Relaxed surfaces of AlRu3Cr2 (P-3m1)

Miller indices refer to the conventional cell with roughly a = 4.2 Å, c = 5.1 Å. A slab's termination, or an adsorbate's site, needn't be the most stable one. Unless it was free, the lattice is the bulk crystal's, which may come from another functional.

A (10-12) slab (6 Al, 12 Cr and 18 Ru atoms), relaxed in PBEsol:
36
Lattice="4.1878 0 0 0 8.7725 0 0 0 24.9254" pbc="T T F"
Al 0 2.998 7.05
Cr 0 5.943 7.148
Cr 0 0.052 7.314
Ru 2.094 1.488 7.339
Ru 2.094 4.501 7.308
Ru 2.094 7.359 7.335
Cr 2.094 3.007 9.226
Ru 0 1.542 9.33
Cr 2.094 5.842 9.283
Ru 0 7.308 9.301
Al 2.094 0.044 9.366
Ru 0 4.422 9.354
Cr 0 0.104 11.419
Ru 2.094 1.547 11.404
Cr 0 2.974 11.422
Ru 2.094 4.439 11.415
Al 0 5.913 11.421
Ru 2.094 7.381 11.43
Cr 2.094 0.036 13.506
Ru 0 1.531 13.495
Al 2.094 2.998 13.504
Ru 0 4.472 13.51
Cr 2.094 5.937 13.504
Ru 0 7.365 13.521
Al 0 0.094 15.559
Ru 2.094 1.603 15.624
Cr 0 3.069 15.642
Ru 2.094 4.488 15.572
Ru 2.094 7.37 15.596
Cr 0 5.906 15.699
Cr 2.094 0.087 17.613
Ru 0 1.554 17.589
Ru 0 4.41 17.617
Ru 0 7.423 17.586
Cr 2.094 2.968 17.778
Al 2.094 5.913 17.876

A (11-20) slab (6 Al, 12 Cr and 18 Ru atoms), relaxed in PBEsol:
36
Lattice="5.1258 0 0 0.0685 7.168 0 0 0 24.8896" pbc="T T F"
Al 0 0 7.025
Ru 2.563 0 7.231
Cr 3.501 2.348 7.26
Ru 0.919 2.411 7.329
Cr 1.693 4.82 7.26
Ru 4.276 4.757 7.329
Cr 1.768 1.119 9.222
Cr 3.427 6.049 9.222
Ru 4.315 1.18 9.343
Al 0.034 3.584 9.346
Ru 2.597 3.584 9.289
Ru 0.88 5.988 9.343
Ru 2.563 0 11.397
Ru 0.888 2.369 11.393
Cr 3.389 2.428 11.385
Cr 1.805 4.74 11.385
Ru 4.307 4.799 11.393
Al 0 0 11.455
Al 0.034 3.584 13.434
Cr 1.771 1.156 13.505
Ru 4.272 1.215 13.496
Ru 2.597 3.584 13.492
Ru 0.922 5.953 13.496
Cr 3.423 6.012 13.505
Al 0 0 15.544
Ru 0.845 2.404 15.547
Ru 4.349 4.764 15.547
Ru 2.563 0 15.601
Cr 3.392 2.465 15.667
Cr 1.802 4.703 15.667
Cr 1.658 1.237 17.629
Ru 4.241 1.172 17.561
Cr 3.536 5.931 17.629
Ru 0.953 5.996 17.561
Ru 2.597 3.584 17.659
Al 0.034 3.584 17.865

A (10-10) slab (4 Al, 8 Cr and 12 Ru atoms, net moment 1.9 μB), relaxed in PBEsol with the first 8 atoms held:
24
Lattice="4.1878 0 0 0 5.1258 0 0 0 27.5958" pbc="T T F"
Cr 2.094 1.834 11.954
Ru 2.094 4.355 11.996
Ru 0 0.941 13.176
Cr 0 3.463 13.218
Al 2.094 0.103 14.378
Ru 2.094 2.666 14.378
Cr 0 1.868 15.538
Ru 0 4.39 15.58
Al 2.094 0.136 7.191
Ru 2.094 2.688 7.48
Cr 0 1.658 8.205
Ru 0 4.406 8.441
Cr 2.094 3.506 9.574
Ru 2.094 0.931 9.664
Ru 0 2.623 10.719
Al 0 0.064 10.806
Ru 2.094 1.008 16.784
Cr 2.094 3.571 16.878
Al 0 0.093 17.927
Ru 0 2.651 17.927
Ru 2.094 4.413 19.233
Cr 2.094 1.888 19.255
Ru 0 1.04 20.161
Cr 0 3.508 20.267

A (0001) slab (6 Al, 12 Cr and 18 Ru atoms, net moment 0.3 μB), relaxed in PBEsol with the first 18 atoms held:
36
Lattice="4.1878 0 0 0 7.1684 0 0 0 29.7967" pbc="T T F"
Al 2.094 3.535 11.485
Al 0 7.119 11.485
Ru 2.094 1.145 12.336
Ru 0 4.729 12.336
Cr 0 2.358 13.24
Cr 2.094 5.942 13.24
Ru 2.094 3.511 14.048
Ru 0 7.095 14.048
Cr 2.094 1.079 14.857
Cr 0 4.663 14.857
Ru 0 2.292 15.761
Ru 2.094 5.876 15.761
Al 2.094 3.486 16.611
Al 0 7.07 16.611
Ru 2.094 1.096 17.461
Ru 0 4.68 17.461
Cr 0 2.309 18.365
Cr 2.094 5.893 18.365
Ru 2.094 1.247 7.7
Cr 0 2.61 8.029
Cr 2.094 5.893 8.202
Ru 0 7.072 8.884
Ru 2.094 3.6 9.004
Cr 0 4.78 9.559
Cr 2.094 1.129 9.848
Ru 0 2.33 10.559
Ru 2.094 5.94 10.65
Ru 2.094 3.508 19.125
Ru 0 7.071 19.103
Cr 0 4.717 20.075
Cr 2.094 1.068 20.319
Ru 0 2.252 20.731
Ru 2.094 6.027 20.811
Al 0 0.033 21.798
Al 2.094 3.373 21.765
Ru 0 4.741 22.166

A (10-11) slab (16 Al, 32 Cr and 48 Ru atoms, net moment 0.1 μB), relaxed in PBEsol:
96
Lattice="8.8522 0 0 2.8368 11.7925 0 0 0 26.212" pbc="T T F"
Ru 4.037 1.474 7.529
Ru 4.461 10.829 7.53
Cr 1.672 1.402 7.61
Cr 4.824 4.04 7.795
Cr 7.78 6.877 7.797
Cr 10.799 10.007 7.799
Ru 8.361 0.655 8.398
Al 8.725 3.191 8.428
Ru 2.402 3.562 8.39
Ru 5.416 6.388 8.44
Ru 8.428 9.268 8.412
Al 2.88 6.03 8.497
Al 5.938 0.028 8.571
Al 5.869 8.883 8.565
Ru 6.424 2.532 9.238
Ru 9.344 5.489 9.275
Ru 3.389 8.398 9.274
Ru 6.314 11.365 9.289
Cr 9.91 7.832 9.438
Cr 6.917 4.891 9.464
Cr 4.019 2.039 9.622
Cr 3.841 10.803 9.622
Ru 1.518 1.511 10.119
Ru 4.421 4.479 10.204
Ru 7.376 7.417 10.202
Ru 10.239 10.341 10.223
Cr 7.683 9.909 10.571
Cr 7.92 0.988 10.714
Cr 1.967 3.928 10.709
Cr 4.911 6.952 10.753
Ru 5.477 0.529 11.148
Ru 8.391 3.476 11.134
Ru 5.341 9.41 11.146
Ru 2.482 6.421 11.15
Al 5.927 2.998 11.632
Al 8.866 5.948 11.646
Al 2.995 0.108 11.68
Al 2.899 8.902 11.694
Ru 9.308 8.418 12.038
Ru 6.426 5.437 12.057
Ru 3.483 2.534 12.153
Ru 3.412 11.362 12.155
Cr 1.011 2.064 12.574
Cr 3.968 5.033 12.579
Cr 6.834 7.923 12.573
Cr 9.842 10.873 12.629
Ru 7.371 10.365 13.047
Ru 7.42 1.54 13.102
Ru 1.516 4.489 13.11
Ru 4.402 7.456 13.167
Cr 4.969 0.996 13.635
Cr 7.926 3.965 13.639
Cr 1.931 6.948 13.585
Cr 4.938 9.9 13.638
Ru 5.453 3.495 14.062
Ru 8.36 6.46 14.057
Ru 2.511 0.591 14.156
Ru 2.466 9.403 14.175
Al 5.942 5.921 14.533
Al 8.874 8.919 14.52
Al 0.071 0.08 14.567
Al 3.01 3.031 14.581
Ru 9.398 2.552 15.079
Ru 3.459 5.5 15.065
Ru 6.432 8.411 15.066
Ru 9.292 11.4 15.063
Cr 6.97 2.1 15.503
Cr 9.867 5.04 15.496
Cr 6.863 10.87 15.46
Cr 4.091 7.91 15.644
Ru 4.516 1.55 16.009
Ru 10.386 7.479 15.99
Ru 4.398 10.403 16.01
Ru 7.417 4.518 16.093
Cr 4.915 3.99 16.594
Cr 7.931 7.017 16.59
Cr 2.021 1.137 16.749
Cr 10.716 9.988 16.776
Ru 8.444 0.539 16.938
Ru 5.459 6.455 16.925
Ru 8.384 9.422 16.94
Ru 2.512 3.498 16.974
Al 3 6 17.643
Al 5.905 8.938 17.648
Al 6.056 0 17.716
Ru 6.533 2.468 17.822
Al 9.064 2.836 17.784
Ru 9.429 5.372 17.815
Ru 3.346 8.552 17.8
Ru 6.359 11.432 17.773
Cr 4.11 1.991 18.417
Cr 9.825 7.811 18.414
Cr 3.995 10.946 18.416
Cr 7.268 4.626 18.603
Ru 4.905 4.559 18.687
Ru 7.312 6.992 18.683

A (01-11) slab (8 Al, 16 Cr and 24 Ru atoms), relaxed in PBEsol with the first 24 atoms held:
48
Lattice="6.6191 0 0 2.7026 7.8498 0 0 0 24.8027" pbc="T T F"
Cr 6.598 0.016 10.171
Al 2.671 1.281 10.184
Cr 5.363 2.546 10.196
Cr 7.949 3.941 10.171
Al 4.022 5.206 10.184
Cr 6.714 6.471 10.196
Ru 4.656 0.62 11.664
Ru 0.697 1.934 11.67
Ru 3.347 3.231 11.659
Ru 6.007 4.545 11.664
Ru 2.048 5.859 11.67
Ru 4.699 7.156 11.659
Cr 5.3 2.619 13.133
Al 1.373 3.884 13.145
Cr 6.651 6.544 13.133
Al 2.724 7.809 13.145
Cr 2.714 1.224 13.157
Cr 4.065 5.149 13.157
Ru 4.666 0.612 14.631
Ru 0.698 1.909 14.62
Ru 3.358 3.223 14.626
Ru 6.018 4.537 14.631
Ru 2.049 5.834 14.62
Ru 4.709 7.148 14.626
Cr 0.025 0.028 7.212
Cr 2.658 1.272 7.233
Cr 1.376 3.953 7.212
Cr 4.009 5.197 7.233
Al 5.315 2.589 7.252
Al 6.666 6.514 7.252
Ru 4.634 0.623 8.72
Ru 0.711 1.974 8.686
Ru 3.318 3.247 8.682
Ru 5.986 4.548 8.72
Ru 2.062 5.899 8.686
Ru 4.67 7.172 8.682
Al 5.347 2.571 16.067
Al 6.698 6.496 16.067
Cr 2.726 1.242 16.239
Cr 4.078 5.167 16.239
Cr 7.941 3.885 16.259
Cr 9.293 7.81 16.259
Ru 4.658 0.613 17.429
Ru 0.749 1.892 17.394
Ru 3.327 3.233 17.384
Ru 6.009 4.538 17.429
Ru 2.101 5.817 17.394
Ru 4.678 7.158 17.384

A (10-13) slab (14 Al, 28 Cr and 42 Ru atoms), relaxed in PBEsol:
84
Lattice="8.302 0 0 -2.0068 12.0202 0 0 0 25.2133" pbc="T T F"
Al -1.954 11.945 7.311
Cr 2.172 8.83 7.702
Cr 6.325 9.04 7.726
Ru 4.135 10.685 7.745
Ru 0.239 10.675 7.758
Ru 0.127 7.601 8.113
Ru 4.202 7.599 8.1
Cr 2.162 6.014 8.309
Cr 6.309 6.11 8.276
Al 2.135 3.206 8.59
Al 6.305 3.219 8.583
Ru 4.225 4.717 8.634
Ru 0.067 4.733 8.651
Cr 2.146 0.486 9.029
Cr 6.269 0.491 9.013
Ru 0.062 1.742 9.139
Ru 4.224 1.73 9.102
Cr 0.072 9.392 9.641
Cr 4.287 9.396 9.623
Ru 2.189 10.905 9.59
Ru 6.342 10.9 9.619
Ru 2.174 8.038 10.048
Ru 6.318 8.026 10.073
Al 4.226 6.542 10.346
Al 0.087 6.548 10.365
Ru 2.152 5.067 10.606
Ru 6.289 5.087 10.593
Cr 4.203 3.602 10.786
Cr 0.035 3.662 10.824
Ru 2.128 2.167 11.069
Ru 6.293 2.163 11.062
Cr 4.191 0.699 11.298
Cr 0.054 0.704 11.378
Ru 0.107 11.322 11.479
Ru 4.279 11.328 11.461
Al 2.186 9.856 11.862
Al 6.342 9.851 11.884
Ru 0.1 8.383 12.097
Ru 4.26 8.376 12.087
Cr 2.151 6.945 12.378
Cr 6.308 6.927 12.397
Ru 0.104 5.442 12.618
Ru 4.237 5.433 12.595
Cr 2.19 3.93 12.835
Cr 6.335 3.948 12.816
Ru 0.082 2.499 13.127
Ru 4.242 2.492 13.117
Al 6.301 1.024 13.329
Al 2.155 1.019 13.351
Ru 2.228 11.573 13.735
Cr 4.287 10.171 13.835
Ru 6.358 11.568 13.752
Cr 0.15 10.177 13.916
Ru 2.213 8.709 14.145
Ru 6.35 8.712 14.152
Cr 4.306 7.213 14.389
Cr 0.138 7.273 14.428
Ru 2.19 5.808 14.607
Ru 6.355 5.789 14.62
Al 4.255 4.327 14.849
Al 0.115 4.333 14.868
Ru 6.325 2.85 15.14
Ru 2.168 2.837 15.166
Cr 0.054 1.479 15.59
Cr 4.269 1.483 15.573
Ru 0.145 11.99 15.623
Ru 4.295 11.995 15.594
Ru 0.117 9.145 16.111
Ru 4.28 9.133 16.074
Cr 2.196 10.389 16.184
Cr 6.374 10.383 16.2
Ru 4.275 6.142 16.562
Ru 0.117 6.158 16.579
Al 2.207 7.669 16.623
Al 6.339 7.656 16.631
Cr 6.334 4.765 16.937
Cr 2.18 4.861 16.904
Ru 0.14 3.276 17.114
Ru 4.214 3.274 17.1
Ru 0.206 0.189 17.468
Ru 4.102 0.2 17.456
Cr 6.318 1.835 17.487
Cr 2.169 2.045 17.512
Al 4.289 10.95 17.902

A (01-14) slab (10 Al, 20 Cr and 30 Ru atoms), relaxed in PBEsol:
60
Lattice="4.1878 0 0 0 15.2715 0 0 0 25.3558" pbc="T T F"
Al 2.094 9.916 7.152
Cr 2.094 4.848 7.353
Ru 2.094 2.468 7.481
Ru 2.094 7.439 7.527
Ru 2.094 12.402 7.545
Cr 2.094 14.999 7.48
Cr 0 8.41 8.162
Ru 0 0.741 8.431
Cr 0 3.26 8.383
Ru 0 5.744 8.38
Ru 0 10.704 8.44
Al 0 13.455 8.398
Cr 2.094 11.775 9.624
Ru 2.094 4.153 9.698
Cr 2.094 6.642 9.689
Ru 2.094 9.238 9.712
Al 2.094 1.575 9.751
Ru 2.094 14.29 9.823
Ru 0 7.609 10.706
Cr 0 0.019 10.818
Al 0 5.054 10.837
Cr 0 10.2 10.797
Ru 0 2.514 10.861
Ru 0 12.649 10.897
Al 2.094 8.357 12.049
Ru 2.094 0.66 12.126
Ru 2.094 5.811 12.117
Ru 2.094 10.901 12.098
Cr 2.094 3.254 12.157
Cr 2.094 13.357 12.172
Cr 0 1.577 13.197
Ru 0 4.171 13.227
Cr 0 6.746 13.182
Ru 0 14.292 13.237
Ru 0 9.201 13.255
Al 0 11.745 13.304
Ru 2.094 2.318 14.493
Cr 2.094 4.812 14.535
Ru 2.094 7.454 14.456
Al 2.094 15.048 14.516
Cr 2.094 9.904 14.556
Ru 2.094 12.493 14.647
Ru 0 5.813 15.531
Al 0 3.256 15.602
Ru 0 10.865 15.642
Ru 0 0.679 15.655
Cr 0 8.328 15.729
Cr 0 13.462 15.666
Ru 2.094 4.09 16.922
Ru 2.094 9.398 16.912
Cr 2.094 1.57 16.971
Al 2.094 6.647 16.956
Ru 2.094 14.356 16.972
Cr 2.094 11.692 17.192
Ru 0 7.7 17.809
Ru 0 12.662 17.828
Ru 0 2.363 17.872
Cr 0 5.103 17.873
Cr 0 15.255 18
Al 0 10.185 18.201

A (21-32) slab (10 Al, 20 Cr and 30 Ru atoms), relaxed in PBEsol:
60
Lattice="6.6191 0 0 1.3728 9.6961 0 0 0 25.2977" pbc="T T F"
Al 6.569 8.2 7.212
Cr 3.852 4.997 7.262
Cr 1.28 1.839 7.371
Ru 3.222 0.067 7.45
Ru 5.772 3.195 7.537
Ru 2.096 6.797 7.559
Cr 5.227 1.072 8.24
Al 1.289 4.464 8.269
Cr 4.051 7.678 8.329
Ru 3.206 2.782 8.418
Ru 1.89 9.426 8.418
Ru 5.834 6.067 8.473
Cr 5.284 3.91 9.645
Al 2.592 0.653 9.723
Ru 0.6 2.279 9.713
Ru 3.278 5.43 9.697
Cr 1.27 7.086 9.679
Ru 5.975 8.735 9.752
Cr 0.037 0.014 10.782
Ru 4.685 1.698 10.76
Cr 2.674 3.28 10.832
Ru 7.263 4.926 10.819
Ru 3.324 8.142 10.806
Al 5.287 6.542 10.855
Cr 2.586 6.036 12.023
Ru 1.928 1.185 12.087
Al 6.574 2.82 12.092
Ru 4.601 4.412 12.078
Ru 7.25 7.655 12.076
Cr 5.295 9.309 12.135
Ru 5.927 0.65 13.211
Cr 3.933 2.222 13.164
Ru 1.977 3.875 13.222
Ru 4.626 7.118 13.22
Al 2.654 8.711 13.206
Cr 6.642 5.495 13.276
Al 3.94 4.988 14.444
Ru 3.169 0.137 14.538
Cr 1.199 1.82 14.516
Ru 5.903 3.389 14.491
Ru 1.964 6.604 14.479
Cr 6.554 8.251 14.466
Ru 3.251 2.795 15.547
Al 5.262 1.183 15.576
Cr 1.338 4.446 15.619
Ru 5.949 6.101 15.601
Ru 2.008 9.252 15.585
Cr 3.942 7.621 15.654
Ru 3.393 5.464 16.826
Ru 0.719 2.104 16.881
Ru 6.021 8.75 16.879
Cr 5.175 3.854 16.969
Al 1.318 7.067 17.028
Cr 2.628 0.763 17.058
Ru 7.131 4.734 17.738
Ru 4.632 1.77 17.847
Ru 3.454 8.336 17.761
Cr 7.947 9.693 17.927
Cr 5.375 6.535 18.036
Al 2.658 3.331 18.088

A (11-21) slab (12 Al, 24 Cr and 36 Ru atoms), relaxed in PBEsol:
72
Lattice="7.1684 0 0 -0.0979 11.0736 0 0 0 26.0504" pbc="T T F"
Cr 2.226 7.782 7.65
Ru -0.022 8.843 7.55
Cr 5.824 2.432 7.756
Al 7.109 6.252 8.043
Ru 4.688 7.172 8.049
Al 3.548 0.787 8.066
Ru 1.132 1.599 8.054
Cr 1.149 10.4 8.649
Ru 5.906 0.029 8.66
Ru 2.342 5.447 8.682
Cr 4.817 4.806 8.806
Ru 0.011 3.972 9.137
Ru 3.381 9.525 9.11
Cr 2.467 3.13 9.281
Cr 5.785 8.702 9.405
Ru 1.051 7.978 9.839
Ru 4.683 2.391 9.857
Al 7.135 1.599 10.2
Al 3.469 7.141 10.183
Ru 2.4 0.802 10.492
Ru 5.914 6.364 10.486
Cr 1.102 5.618 10.748
Cr 4.67 11.027 10.776
Ru -0.018 10.25 11.04
Ru 3.562 4.726 11.074
Cr 6.01 3.994 11.296
Cr 2.426 9.537 11.348
Ru 1.233 3.213 11.691
Ru 4.747 8.703 11.762
Al 3.551 2.382 12.13
Al -0.046 7.923 12.098
Ru 5.944 1.597 12.394
Ru 2.33 7.118 12.407
Cr 1.148 0.755 12.701
Cr 4.695 6.253 12.748
Ru 3.604 0.007 13.039
Ru -0.019 5.536 13.012
Cr 2.436 4.789 13.35
Cr 5.959 10.364 13.303
Ru 1.156 9.499 13.644
Ru 4.808 3.947 13.656
Al 0.033 3.162 13.92
Al 3.533 8.695 13.953
Ru 5.907 7.914 14.288
Ru 2.351 2.33 14.36
Cr 1.061 7.081 14.703
Cr 4.743 1.55 14.754
Ru 0.022 0.818 14.976
Ru 3.504 6.367 15.01
Cr 5.985 5.59 15.275
Cr 2.384 11 15.303
Ru 1.185 4.742 15.559
Ru 4.741 10.253 15.565
Al 3.618 3.945 15.851
Al 0.018 9.476 15.867
Ru 6.07 3.153 16.193
Ru 2.435 8.64 16.211
Cr 4.87 7.916 16.646
Cr 1.118 2.414 16.77
Ru 3.573 1.572 16.914
Ru 0.105 7.092 16.94
Cr 5.936 0.737 17.244
Ru 1.242 0.097 17.369
Ru 4.846 5.515 17.391
Cr 2.337 6.217 17.402
Ru 2.452 3.944 17.997
Al 0.037 4.756 17.985
Ru 5.967 9.446 18.002
Al 3.545 10.365 18.007
Cr 4.929 3.112 18.295
Cr 1.26 8.836 18.401
Ru 3.508 7.774 18.5
